Orthorhombic SrCu3S4 from first principles

SrCu3S4 was modelled from SrCu3O4 (Cmmm; itself a constructed crystal) by replacing O by S.

Method
r2SCAN: meta-GGA DFT (our DFT code), gave the structure
HSE06: hybrid DFT (our DFT code), relaxed for itself
PBEsol: plane-wave DFT (our DFT code), relaxed for itself
MACE-MPA-0: machine-learned potential, relaxed for itself

Computing times, on virtual CPUs of a shared AMD EPYC server
Method | k-points | One run
r2SCAN (our DFT code) | 7×7×10 | 1.7 min on 1 CPU
r2SCAN (GPAW) | 7×7×10 | not given
PBEsol (our DFT code) | 7×7×10 | 58 s on 1 CPU
TM (VASP) | 7×7×10 | not given
r2SCAN+D3(BJ)-ATM (our DFT code) | 7×7×10 | 57 s on 1 CPU
HSE06 (our DFT code) | 6×6×8 | 48 s on 8 CPUs
HSE06 (VASP) | 6×6×8 | not given
MACE-MPA-0 | n/a | under 1 s on 1 CPU
One run is the wall time to compute the 8-atom cell from scratch, at fixed geometry with those k-points, plus any analysis of its bands, orbitals and charges, which differs between methods. HSE06 (VASP) takes its exact exchange from every second k-point along each axis.

A machine-learned potential finds that this structure, once disturbed, distorts and gains at least 40 meV per atom. The formation energy's elemental references include the S8 molecule. HSE06 tends to make a metal's bands too wide and its moments too large, so a GGA is often nearer to measurement. The density of states is a broadened average over interpolated bands, and can be 20% or more from the value at the Fermi level itself.

Properties
Formation energy (eV/atom): r2SCAN gives −0.674, HSE06 gives −0.584, PBEsol gives −0.550, MACE-MPA-0 gives −0.551
Volume per atom (Å³): r2SCAN gives 21.98, HSE06 gives 22.38, PBEsol gives 21.35, MACE-MPA-0 gives 22.42
Density of states within 0.4 eV of E_F (states/eV per atom): r2SCAN gives 0.30, HSE06 gives 0.22, PBEsol gives 0.33

It has no band gap in r2SCAN, and the states at the Fermi level are mainly S p and Cu d. It has none in HSE06 either.

Stability
At 0 K, r2SCAN finds no imaginary vibration at the zone centre, though PBEsol finds a vibration that is very soft or unstable.

Structure
The crystal is orthorhombic (Cmmm). Its primitive cell in fractional coordinates:
a, b, c = 7.218, 7.218, 4.177 Å; α, β, γ = 90°, 90°, 126.08°
S 0.1287 0.3859 0.5
S 0.8713 0.6141 0.5
S 0.3859 0.1287 0.5
S 0.6141 0.8713 0.5
Cu 0.5 0.5 0.5
Cu 0.7538 0.2462 0.5
Cu 0.2462 0.7538 0.5
Sr 0 0 0